Relaxed surfaces of Cu2SiHgTe4 (I-4)

Miller indices refer to the conventional cell with roughly a = 6.1 Å, c = 12.0 Å. A slab's termination, or an adsorbate's site, needn't be the most stable one. Unless it was free, the lattice is the bulk crystal's, which may come from another functional.

A (123) slab (10 Cu, 5 Hg, 5 Si and 20 Te atoms), relaxed in r2SCAN+rVV10 with the first 14 atoms held:
40
Lattice="7.4029 0 0 -2.4702 13.2952 0 0 0 25.2274" pbc="T T F"
Cu -1.239 8.022 10.8
Te 1.39 3.664 10.998
Si 2.463 5.959 11.361
Te 4.872 1.434 11.621
Hg 6.164 3.896 11.922
Te -1.263 12.865 12.38
Cu 2.463 1.833 12.484
Te 2.38 10.917 12.69
Cu 3.694 13.065 13.045
Te -1.08 8.707 13.244
Si -0.008 11.002 13.606
Te 2.402 6.477 13.866
Hg 3.694 8.939 14.168
Te 6.14 4.612 14.626
Te -0.303 4.295 6.816
Te 3.547 2.44 7.739
Hg 0.681 6.299 8.143
Te 7.263 0.714 8.26
Cu 5.115 4.304 8.375
Cu 1.108 2.949 8.522
Te 1.443 11.815 8.671
Si 4.879 0.808 9.131
Te 4.887 9.543 9.209
Hg -1.232 11.919 9.625
Te 1.259 7.935 10.175
Cu 2.662 10.185 10.215
Te 4.83 5.863 10.355
Cu -0.008 6.897 14.775
Te 2.275 2.787 14.899
Cu 3.732 4.847 15.394
Te 6.411 0.528 15.516
Hg 3.701 0.674 15.819
Te 0.029 11.404 16.13
Si -0.008 2.929 16.249
Cu 4.94 11.664 16.295
Cu 1.133 9.225 16.753
Te 3.615 9.661 17.008
Si 4.869 7.482 17.336
Te -0.069 7.159 17.388
Te 3.384 5.663 17.801

A (233) slab (14 Cu, 7 Hg, 7 Si and 28 Te atoms), relaxed in r2SCAN+rVV10 with the first 22 atoms held:
56
Lattice="11.3115 0 0 4.84 12.618 0 0 0 24.9501" pbc="T T F"
Cu 5.646 12.304 10.465
Te 13.728 8.499 10.838
Cu 12.918 10.96 10.852
Te 9.77 6.973 11.025
Hg 8.879 9.615 11.239
Te 5.741 5.895 11.319
Si 4.84 8.27 11.626
Te 12.75 4.475 11.775
Cu 12.112 6.926 12.013
Te 8.883 3.121 12.386
Cu 8.073 5.581 12.401
Te 4.925 1.594 12.573
Hg 4.034 4.236 12.788
Te 0.896 0.516 12.867
Si 11.306 2.891 13.175
Te 12.745 11.714 13.324
Cu 7.267 1.547 13.562
Cu 3.228 0.202 13.949
Te 8.878 10.36 13.935
Te 4.92 8.833 14.121
Hg 15.341 11.475 14.336
Te 12.202 7.755 14.416
Te 11.163 7.662 7.066
Te 7.517 6.215 7.383
Te 3.453 4.735 7.809
Cu 10.576 9.752 8.115
Te 10.715 3.866 8.199
Hg 13.546 7.008 8.491
Si 9.745 6.16 8.566
Te 6.359 2.532 8.702
Cu 5.756 4.989 8.855
Te 2.428 1.099 9.064
Cu 6.245 7.415 9.152
Cu 1.725 3.595 9.319
Te 14.641 12.132 9.376
Hg 9.077 2.107 9.693
Te 10.601 11.385 9.886
Si 4.731 1.149 10.048
Te 6.246 9.76 10.148
Si 11.316 10.146 14.754
Te 7.663 6.319 14.881
Cu 3.261 7.195 14.975
Cu 7.282 8.836 15.225
Hg 10.294 6.005 15.308
Te 4.085 4.929 15.58
Te 11.375 3.441 15.678
Te 7.31 2.435 15.989
Cu 2.491 3.11 16.061
Cu 9.697 1.718 16.401
Te 3.131 0.773 16.513
Si 6.467 4.876 16.766
Hg 5.941 0.292 16.951
Si 6.307 11.629 17.149
Te 11.516 10.331 17.216
Te 15.18 12.059 17.183
Te 7.029 9.436 17.71

A (114) slab (10 Cu, 5 Hg, 5 Si and 20 Te atoms), relaxed in r2SCAN+rVV10 with the first 16 atoms held:
40
Lattice="8.5525 0 0 4.2763 10.472 0 0 0 25.386" pbc="T T F"
Te 6.396 0.946 10.67
Hg 2.138 3.484 10.831
Cu 6.414 3.484 10.831
Te 2.157 0.688 10.853
Te 4.435 4.421 12.124
Te 8.394 4.39 12.146
Si 4.276 6.974 12.065
Cu 8.553 6.974 12.065
Te 6.396 7.926 13.138
Te 10.709 7.667 13.321
Cu 6.414 10.464 13.299
Hg 10.691 10.464 13.299
Cu 4.276 3.482 14.533
Si 8.553 3.482 14.533
Te 4.118 0.898 14.613
Te 8.711 0.928 14.592
Te 8.602 0.737 7.015
Te 4.218 0.45 7.116
Si 8.568 2.973 7.747
Cu 4.164 2.837 7.772
Te 2.142 4.344 7.948
Te 6.357 4.09 8.258
Cu 10.687 6.617 8.893
Hg 6.497 6.76 8.946
Si 4.279 0.04 9.499
Cu 8.556 0.093 9.531
Te 4.112 7.923 9.631
Te 8.777 7.936 9.734
Te 2.131 4.606 15.54
Te 6.503 4.321 15.731
Cu 10.768 7.203 15.8
Hg 6.168 7.484 15.946
Cu 7.459 2.156 16.604
Te 8.681 7.916 17.032
Si 8.632 10.414 17.035
Cu 12.683 10.408 17.131
Hg 1.956 2.718 17.413
Te 3.986 7.862 17.413
Te 6.252 0.872 18.394
Te 2.225 0.331 18.472

A (310) slab (24 Cu, 12 Hg, 12 Si and 48 Te atoms), relaxed in r2SCAN+rVV10:
96
Lattice="12.0858 0 0 0 19.1241 0 0 0 25.7344" pbc="T T F"
Te 10.253 4.706 7.284
Te 4.14 13.935 7.494
Te 1.289 2.243 7.658
Te 7.305 11.676 7.763
Te 7.765 2.155 7.898
Te 2.068 11.98 8.033
Si 6.742 19.02 8.093
Hg 8.12 17.03 8.479
Cu 9.657 6.66 8.737
Te 11.11 8.645 8.688
Cu 3.589 15.981 8.765
Cu 11.294 1.443 8.87
Si 11.821 3.823 8.918
Te 4.753 8.898 9.025
Te 10.763 18.098 9.043
Te 4.531 18.262 9.046
Hg 2.928 6.987 9.145
Si 5.947 13.169 9.156
Hg 9.076 10.279 9.345
Cu 6.535 3.628 9.535
Te 7.395 6.021 9.659
Cu 0.627 13.107 9.672
Hg 2.724 1.279 9.8
Te 1.354 15.537 9.833
Cu 9.01 0.953 9.851
Cu 3.036 10.652 9.985
Te 7.361 15.055 10.218
Te 1.138 5.476 10.362
Cu 11.848 7.667 10.912
Te 10.607 2.771 10.99
Si 5.996 7.761 10.99
Te 10.674 12.423 10.972
Cu 6 17.186 10.963
Te 4.635 3.007 11.062
Te 4.668 12.219 11.122
Si 12.076 17.303 11.072
Te 1.374 9.665 11.713
Te 7.498 0.063 11.768
Hg 8.706 4.807 11.815
Te 7.624 9.53 11.834
Hg 2.985 14.326 11.794
Cu 9.157 14.245 11.871
Cu 3.016 4.767 11.993
Te 1.545 19.113 12.012
Cu 0.184 2.008 12.797
Te 4.505 6.671 12.787
Si 12.075 11.51 12.846
Te 10.602 16.129 12.787
Si 6.032 1.877 12.889
Te 10.547 6.716 12.948
Cu 6.227 11.379 12.937
Te 4.56 16.382 12.948
Cu 9.059 8.619 13.741
Te 7.588 13.398 13.723
Te 1.581 3.857 13.9
Hg 2.663 8.58 13.919
Hg 9.028 18.185 13.94
Cu 3.114 18.266 13.864
Te 7.417 3.722 14.022
Te 1.455 13.324 13.966
Te 10.711 1.168 14.612
Si 12.039 5.625 14.745
Te 10.678 10.38 14.672
Te 4.564 10.616 14.745
Si 6.033 15.208 14.663
Te 4.631 0.963 14.762
Cu 5.805 5.72 14.822
Cu 12.043 15.325 14.772
Te 7.181 7.91 15.372
Te 1.318 17.456 15.517
Cu 9.079 2.735 15.75
Hg 8.767 12.108 15.934
Cu 2.967 12.434 15.883
Te 7.397 16.974 15.901
Cu 6.67 0.28 16.062
Te 1.352 7.366 16.075
Cu 0.493 9.759 16.199
Hg 3.033 3.108 16.389
Si 11.99 0.218 16.579
Hg 8.971 6.4 16.589
Te 10.796 4.489 16.71
Te 10.574 14.249 16.688
Te 4.72 14.413 16.691
Si 5.778 9.564 16.817
Cu 5.251 11.944 16.865
Te 5.067 4.742 17.046
Cu 3.614 6.727 16.998
Cu 9.631 16.53 16.969
Hg 2.077 15.481 17.255
Si 0.699 13.491 17.641
Te 8.111 1.406 17.701
Te 1.722 11.232 17.836
Te 1.262 1.711 17.971
Te 7.332 11.143 18.076
Te 10.183 18.576 18.24
Te 4.21 8.681 18.451
